Relaxed crystal structures

Sc4NiAl (F-43m), relaxed in r2SCAN:
{"group": "F-43m", "cell": {"a": 12.471}, "sites": [["Sc", "16e", 0.1016, 0.1016, 0.1016], ["Sc", "24f", 0.3125, 0, 0], ["Sc", "24g", 0.5595, 0.25, 0.25], ["Ni", "16e", 0.8934, 0.8934, 0.8934], ["Al", "16e", 0.33, 0.33, 0.33]]}

Sm4CoAl (F-43m), relaxed in r2SCAN:
{"group": "F-43m", "cell": {"a": 13.525}, "sites": [["Sm", "16e", 0.0986, 0.0986, 0.0986], ["Sm", "24f", 0.3112, 0, 0], ["Sm", "24g", 0.5584, 0.25, 0.25], ["Co", "16e", 0.8902, 0.8902, 0.8902], ["Al", "16e", 0.3248, 0.3248, 0.3248]]}

Sc4NiCu (F-43m), relaxed in r2SCAN:
{"group": "F-43m", "cell": {"a": 12.208}, "sites": [["Sc", "16e", 0.1118, 0.1118, 0.1118], ["Sc", "24f", 0.314, 0, 0], ["Sc", "24g", 0.5627, 0.25, 0.25], ["Ni", "16e", 0.8988, 0.8988, 0.8988], ["Cu", "16e", 0.3282, 0.3282, 0.3282]]}

Sm4NiZn (F-43m), relaxed in r2SCAN:
{"group": "F-43m", "cell": {"a": 13.502}, "sites": [["Sm", "16e", 0.1011, 0.1011, 0.1011], ["Sm", "24f", 0.3133, 0, 0], ["Sm", "24g", 0.5569, 0.25, 0.25], ["Ni", "16e", 0.8929, 0.8929, 0.8929], ["Zn", "16e", 0.3264, 0.3264, 0.3264]]}

Sc4NiZn (F-43m), relaxed in r2SCAN:
{"group": "F-43m", "cell": {"a": 12.356}, "sites": [["Sc", "16e", 0.105, 0.105, 0.105], ["Sc", "24f", 0.3134, 0, 0], ["Sc", "24g", 0.5605, 0.25, 0.25], ["Ni", "16e", 0.895, 0.895, 0.895], ["Zn", "16e", 0.3289, 0.3289, 0.3289]]}

Sc4NiCd (F-43m), relaxed in r2SCAN:
{"group": "F-43m", "cell": {"a": 12.608}, "sites": [["Sc", "16e", 0.0991, 0.0991, 0.0991], ["Sc", "24f", 0.313, 0, 0], ["Sc", "24g", 0.5626, 0.25, 0.25], ["Ni", "16e", 0.8928, 0.8928, 0.8928], ["Cd", "16e", 0.3327, 0.3327, 0.3327]]}

Sm4NiCd (F-43m), relaxed in r2SCAN:
{"group": "F-43m", "cell": {"a": 13.71}, "sites": [["Sm", "16e", 0.0986, 0.0986, 0.0986], ["Sm", "24f", 0.313, 0, 0], ["Sm", "24g", 0.5598, 0.25, 0.25], ["Ni", "16e", 0.8925, 0.8925, 0.8925], ["Cd", "16e", 0.3298, 0.3298, 0.3298]]}
